Relaxed surfaces of MnFe6Ga (P-6m2)

Miller indices refer to the conventional cell with roughly a = 5.1 Å, c = 4.1 Å. A slab's termination, or an adsorbate's site, needn't be the most stable one. Unless it was free, the lattice is the bulk crystal's, which may come from another functional.

A (10-10) slab (18 Fe, 3 Ga and 3 Mn atoms, net moment 32.4 μB), relaxed in r2SCAN with the first 8 atoms held:
24
Lattice="4.194 0 0 0 5.1695 0 0 0 26.2184" pbc="T T F"
Ga 2.097 2.585 11.617
Fe 2.097 0 11.692
Fe 0 1.235 12.396
Fe 0 3.935 12.396
Fe 2.097 1.227 13.818
Fe 2.097 3.942 13.818
Fe 0 0 14.535
Mn 0 2.585 14.601
Ga 2.097 0 7.102
Fe 2.097 2.585 7.334
Fe 0 1.29 7.881
Fe 0 3.88 7.881
Fe 2.097 1.332 9.368
Fe 2.097 3.838 9.368
Fe 0 2.585 10.002
Mn 0 0 10.133
Ga 2.097 0 16.087
Fe 2.097 2.585 16.17
Fe 0 1.305 16.902
Fe 0 3.864 16.902
Fe 2.097 1.34 18.314
Fe 2.097 3.829 18.314
Fe 0 2.585 18.964
Mn 0 0 19.334

A (0001) slab (18 Fe, 3 Ga and 3 Mn atoms, net moment 32.2 μB), relaxed in r2SCAN with the first 8 atoms held:
24
Lattice="5.1695 0 0 -2.5847 4.4769 0 0 0 24.765" pbc="T T F"
Fe 1.357 0.784 11.334
Fe 3.812 0.784 11.334
Fe 2.585 2.909 11.334
Ga 0 2.985 11.334
Mn 0 0 13.431
Fe 2.585 0.066 13.431
Fe 1.35 2.205 13.431
Fe 3.82 2.205 13.431
Ga 0 2.985 6.958
Fe 1.281 0.739 7.204
Fe 3.889 0.739 7.204
Fe 2.585 2.998 7.204
Fe 2.585 0.062 9.217
Fe 1.346 2.207 9.217
Fe 3.823 2.207 9.217
Mn 0 0 9.313
Ga 0 2.985 15.456
Fe 1.329 0.767 15.559
Fe 3.841 0.767 15.559
Fe 2.585 2.943 15.559
Fe 2.585 0.023 17.536
Fe 1.312 2.227 17.536
Fe 3.857 2.227 17.536
Mn 0 0 17.988

A (11-20) slab (24 Fe, 4 Ga and 4 Mn atoms, net moment 45.5 μB), relaxed in r2SCAN:
32
Lattice="4.194 0 0 0 8.9538 0 0 0 24.5037" pbc="T T F"
Fe 0 2.264 7.057
Fe 2.097 3.635 7.424
Mn 0 8.742 8.063
Fe 2.097 1.457 8.302
Ga 2.097 6.016 8.333
Fe 0 4.517 8.409
Fe 0 2.254 9.442
Fe 2.097 8.194 9.615
Fe 0 6.721 9.682
Fe 2.097 3.741 9.789
Fe 0 8.831 10.832
Ga 2.097 1.491 10.901
Mn 0 4.542 11.016
Fe 2.097 6.181 10.978
Fe 2.097 8.244 12.145
Fe 0 2.262 12.165
Fe 0 6.739 12.339
Fe 2.097 3.768 12.358
Mn 0 0.065 13.488
Fe 2.097 1.704 13.525
Ga 2.097 5.968 13.603
Fe 0 4.354 13.671
Fe 2.097 8.217 14.715
Fe 0 2.244 14.821
Fe 2.097 3.717 14.889
Fe 0 6.731 15.062
Fe 0 0.04 16.095
Ga 2.097 1.539 16.171
Fe 2.097 5.933 16.202
Mn 0 4.265 16.44
Fe 2.097 8.112 17.08
Fe 0 6.741 17.447

A (20-21) slab (36 Fe, 6 Ga and 6 Mn atoms, net moment 66.5 μB), relaxed in r2SCAN with the first 16 atoms held:
48
Lattice="5.1695 0 0 2.5847 9.5079 0 0 0 24.608" pbc="T T F"
Fe 2.585 7.431 11.09
Mn 5.169 7.4 11.148
Fe 1.235 2.63 11.178
Fe 3.935 2.63 11.178
Fe 1.227 0.111 11.444
Fe 3.942 0.111 11.444
Ga 2.585 4.847 11.477
Fe 5.169 4.812 11.544
Mn 2.585 1.592 13.123
Fe 5.169 1.623 13.064
Fe 3.935 6.33 13.152
Fe 6.404 6.33 13.152
Fe 1.227 3.811 13.419
Fe 3.942 3.811 13.419
Ga 2.585 8.547 13.452
Fe 5.169 8.512 13.518
Mn 5.161 0.064 6.989
Fe 1.333 4.792 7.262
Fe 3.795 4.793 7.269
Fe 2.574 0.044 7.385
Ga 5.159 6.994 7.369
Fe 1.358 2.278 7.49
Fe 3.805 2.275 7.493
Fe 2.574 6.995 7.667
Fe 2.58 3.728 9.124
Mn 5.165 3.69 9.176
Fe 3.835 8.457 9.171
Fe 6.48 8.458 9.169
Fe 5.165 1.075 9.515
Fe 3.828 5.912 9.473
Fe 6.52 5.91 9.466
Ga 2.581 1.191 9.565
Mn 2.561 5.276 15.064
Fe 5.143 5.325 15.052
Fe 1.406 0.524 15.22
Fe 3.927 0.471 15.174
Ga 5.098 2.731 15.394
Fe 3.803 7.535 15.444
Fe 6.309 7.518 15.417
Fe 2.508 2.749 15.453
Fe 1.258 4.177 17.066
Fe 3.827 4.167 17.089
Fe 5.045 8.894 17.062
Fe 3.553 1.658 17.26
Fe 2.536 6.36 17.266
Fe 1.119 1.698 17.372
Mn 2.454 8.931 17.365
Ga 5.114 6.372 17.488

A (30-31) slab (48 Fe, 8 Ga and 8 Mn atoms, net moment 88.6 μB), relaxed in r2SCAN with the first 24 atoms held:
64
Lattice="5.1695 0 0 2.5847 13.3547 0 0 0 24.8246" pbc="T T F"
Fe 2.585 0.022 10.592
Fe 1.357 2.238 10.619
Fe 3.812 2.238 10.619
Mn 0 0 10.655
Fe 3.82 8.642 11.389
Fe 6.519 8.642 11.389
Fe 2.585 10.854 11.429
Ga 5.169 10.879 11.358
Fe 2.585 3.974 11.998
Fe 1.357 6.19 12.025
Fe 3.812 6.19 12.025
Mn 5.169 3.951 12.061
Ga 2.585 1.475 12.764
Fe 5.169 1.45 12.835
Fe 3.82 12.593 12.795
Fe 6.519 12.593 12.795
Fe 2.585 7.925 13.404
Fe 3.812 10.141 13.431
Fe 6.527 10.141 13.431
Mn 5.169 7.903 13.467
Fe 1.235 3.19 14.201
Fe 3.935 3.19 14.201
Ga 2.585 5.427 14.17
Fe 5.169 5.401 14.241
Ga 2.581 12.439 7.108
Fe 3.913 10.21 7.201
Fe 6.415 10.209 7.201
Fe 5.166 12.406 7.339
Mn 2.582 5.489 7.628
Fe 3.948 7.759 7.785
Fe 6.389 7.759 7.787
Fe 5.167 5.543 8.021
Ga 5.165 3.01 8.415
Fe 1.3 0.801 8.559
Fe 3.855 0.802 8.56
Fe 2.58 3.015 8.675
Fe 5.169 9.448 9.185
Fe 3.926 11.649 9.248
Mn 2.584 9.399 9.259
Fe 6.414 11.649 9.251
Fe 1.318 4.719 9.948
Fe 3.838 4.718 9.948
Fe 2.58 6.863 9.963
Ga 5.166 6.992 10.005
Mn 5.169 11.822 14.844
Fe 2.588 11.877 14.823
Fe 1.24 0.75 14.859
Fe 3.9 0.752 14.862
Ga 2.518 9.358 15.541
Fe 6.481 7.092 15.637
Fe 5.088 9.379 15.596
Fe 3.969 7.134 15.677
Fe 5.12 2.388 16.194
Fe 1.106 4.648 16.228
Fe 3.847 4.647 16.237
Mn 2.525 2.471 16.537
Fe 5.201 13.229 16.853
Fe 3.879 11.009 16.999
Fe 6.45 11.029 17.006
Ga 2.606 13.278 17.049
Fe 6.152 8.555 17.528
Fe 5.058 6.315 17.635
Fe 3.681 8.575 17.654
Mn 2.471 6.205 17.869
